Relaxed surfaces of Mn3Fe9Co (P1)

Miller indices refer to the conventional cell with roughly a = 2.4 Å, b = 8.4 Å, c = 8.4 Å, alpha = 118.9°, beta = 95.7°, gamma = 95.5°. A slab's termination, or an adsorbate's site, needn't be the most stable one. Unless it was free, the lattice is the bulk crystal's, which may come from another functional.

A (011) slab (3 Co, 27 Fe and 9 Mn atoms, net moment 89.2 μB), relaxed in r2SCAN with the first 13 atoms held:
39
Lattice="2.5089 0 0 0.0552 14.5826 0 0 0 26.7907" pbc="T T F"
Fe 1.781 2.221 11.419
Fe 0.858 10.554 11.807
Fe 2.521 4.447 12.011
Fe 1.692 12.795 12.487
Fe 0.883 6.675 12.673
Fe 2.433 0.42 13.082
Fe 1.683 8.866 13.389
Mn 0.806 2.69 13.711
Fe 0.059 11.129 14.045
Mn 1.683 4.943 14.388
Co 0.872 13.352 14.723
Mn 0.066 7.189 15.062
Fe 1.672 1.002 15.372
Fe 0.065 9.493 7.241
Fe 1.497 3.3 7.593
Fe 0.846 11.76 7.766
Fe 2.473 5.544 8.154
Fe 1.742 14.03 8.344
Fe 0.895 7.732 8.784
Fe 0.036 1.638 9.087
Mn 1.637 10.018 9.454
Fe 0.859 3.892 9.778
Mn 2.517 12.286 10.107
Co 1.705 6.115 10.421
Mn 0.921 14.528 10.762
Fe 0.046 8.34 11.094
Fe 0.938 9.475 15.725
Fe 2.474 3.209 16.091
Fe 1.719 11.688 16.297
Fe 0.83 5.421 16.76
Fe 0.084 13.941 16.953
Fe 1.658 7.683 17.351
Fe 0.763 1.542 17.685
Mn 2.437 9.999 18.106
Fe 1.685 3.747 18.362
Mn 0.98 12.291 18.716
Co 0.053 5.983 18.873
Mn 1.952 0.058 19.375
Fe 0.963 8.083 19.54

A (01-3) slab (4 Co, 36 Fe and 12 Mn atoms, net moment 120.3 μB), relaxed in r2SCAN with the first 20 atoms held:
52
Lattice="2.5089 0 0 0.8053 22.3484 0 0 0 25.2322" pbc="T T F"
Fe 0.855 20.539 10.596
Fe 0.865 16.522 10.859
Fe 0.947 12.415 11.047
Mn 0.85 8.392 11.222
Fe 0.785 4.369 11.39
Fe 0.849 0.274 11.595
Co 1.668 18.59 11.862
Fe 1.664 14.566 12.077
Fe 1.687 10.53 12.371
Mn 1.742 6.431 12.508
Mn 1.666 2.427 12.724
Fe 2.488 20.66 12.874
Fe 2.523 16.657 13.155
Fe 2.549 12.608 13.388
Fe 2.559 8.591 13.651
Fe 2.641 4.484 13.839
Mn 0.035 0.46 14.014
Fe 0.775 18.785 14.182
Fe 0.84 14.691 14.387
Co 0.853 10.659 14.654
Mn 3.167 18.353 7.122
Fe 0.718 14.114 7.323
Fe 0.779 10.172 7.583
Fe 0.716 6.063 7.895
Fe 0.717 2.172 8.121
Fe 1.737 20.362 8.279
Mn 1.667 16.301 8.363
Fe 1.633 12.275 8.562
Fe 1.71 8.2 8.714
Co 1.633 4.17 9.09
Fe 1.75 0.154 9.249
Fe 2.48 18.457 9.581
Mn 2.53 14.351 9.724
Mn 2.459 10.336 9.929
Fe 2.479 6.267 10.084
Fe 2.513 2.221 10.363
Fe 0.873 6.634 14.874
Fe 0.89 2.6 15.166
Mn 1.742 20.863 15.296
Mn 1.681 16.854 15.51
Fe 1.71 12.732 15.659
Fe 1.642 8.715 15.97
Fe 1.73 4.697 16.228
Fe 1.69 0.651 16.525
Fe 2.587 18.933 16.655
Fe 2.519 10.822 16.945
Mn 2.546 14.898 16.874
Fe 2.747 6.774 17.158
Co 0.122 2.718 17.304
Fe 0.933 21.028 17.645
Fe 0.989 17.097 17.898
Mn 1.071 12.838 18.096

A (021) slab (4 Co, 36 Fe and 12 Mn atoms, net moment 119.9 μB), relaxed in r2SCAN with the first 20 atoms held:
52
Lattice="2.5089 0 0 0.9251 22.3405 0 0 0 25.2095" pbc="T T F"
Co 1.686 4.422 10.538
Fe 1.781 0.415 10.749
Fe 2.562 18.616 11.03
Fe 2.553 14.587 11.162
Mn 2.553 10.545 11.391
Fe 2.542 6.489 11.603
Fe 2.521 2.486 11.757
Fe 3.358 20.669 12.036
Fe 0.929 16.682 12.24
Mn 0.936 12.62 12.484
Fe 0.858 8.519 12.726
Fe 0.883 4.546 12.833
Mn 0.806 0.436 13.089
Co 1.742 18.734 13.331
Fe 1.836 14.728 13.542
Fe 1.692 10.589 13.823
Fe 1.683 6.559 13.955
Mn 1.683 2.518 14.184
Fe 2.597 20.802 14.395
Fe 2.576 16.799 14.55
Fe 1.482 2.226 7.209
Fe 2.475 20.712 7.298
Mn 2.306 16.387 7.445
Co 2.518 12.461 7.906
Fe 2.537 8.35 7.999
Fe 2.462 4.314 8.199
Fe 0.024 0.306 8.361
Mn 0.875 18.572 8.503
Fe 0.94 14.532 8.786
Fe 0.945 10.472 8.872
Fe 0.891 6.344 9.217
Fe 0.856 2.373 9.465
Mn 1.774 20.641 9.693
Fe 1.726 16.552 9.924
Fe 1.753 12.549 10.047
Mn 1.627 8.465 10.305
Fe 2.518 12.67 14.829
Fe 2.57 8.632 15.036
Mn 2.628 4.595 15.273
Fe 2.505 0.524 15.506
Fe 0.945 18.885 15.629
Mn 0.822 14.792 15.992
Co 0.923 10.693 16.085
Fe 0.866 6.724 16.391
Fe 0.812 2.578 16.69
Fe 1.695 20.907 16.757
Mn 1.846 16.931 17.038
Fe 1.867 12.632 17.081
Fe 1.862 8.827 17.281
Fe 1.71 4.692 17.58
Fe 1.862 0.59 17.766
Mn 2.879 19.124 18.133

A (03-2) slab (4 Co, 36 Fe and 12 Mn atoms, net moment 120.4 μB), relaxed in r2SCAN with the first 20 atoms held:
52
Lattice="2.5089 0 0 -0.7785 22.6891 0 0 0 25.0603" pbc="T T F"
Fe 0.07 18.709 10.511
Mn 0.103 14.58 10.741
Co 0.038 10.472 10.939
Mn 0.035 6.364 11.149
Fe 0.05 2.267 11.367
Mn 1.712 20.837 11.55
Fe 1.72 16.717 11.765
Fe 1.655 12.569 11.949
Fe 1.744 8.558 12.211
Fe 1.683 4.291 12.42
Fe 1.696 0.336 12.64
Fe 0.895 18.771 12.83
Fe 1.002 14.738 13.094
Fe 0.894 10.604 13.261
Mn 0.927 6.476 13.491
Co 0.862 2.368 13.689
Mn 0.081 20.949 13.899
Fe 0.095 16.852 14.118
Mn 0.027 12.733 14.3
Fe 0.035 8.613 14.515
Fe 0.189 16.659 7.25
Fe 0.204 12.184 7.413
Fe 0.259 8.346 7.616
Fe 0.242 4.047 7.817
Mn 0.073 0.001 7.947
Mn 1.664 14.443 8.256
Co 1.753 18.597 8.281
Fe 1.723 10.344 8.604
Mn 1.626 6.249 8.68
Fe 1.656 2.163 9.031
Fe 0.728 20.655 9.151
Fe 0.954 16.659 9.449
Fe 0.864 12.372 9.655
Fe 0.866 8.421 9.887
Fe 0.892 4.201 10.079
Fe 0.973 0.151 10.303
Fe -0.033 4.463 14.734
Fe 0.024 0.451 14.969
Fe 1.74 18.912 15.168
Fe 1.743 14.931 15.401
Fe 1.668 10.664 15.59
Fe 1.936 6.638 15.845
Fe 1.725 2.49 16.003
Co 0.886 16.971 16.402
Mn 1.036 21.072 16.371
Mn 0.948 12.89 16.796
Fe 0.904 8.7 16.853
Mn 0.826 4.656 17.099
Fe 0.698 0.609 17.216
Fe -0.076 18.917 17.401
Fe -0.052 15.191 17.621
Fe -0.123 10.732 17.805
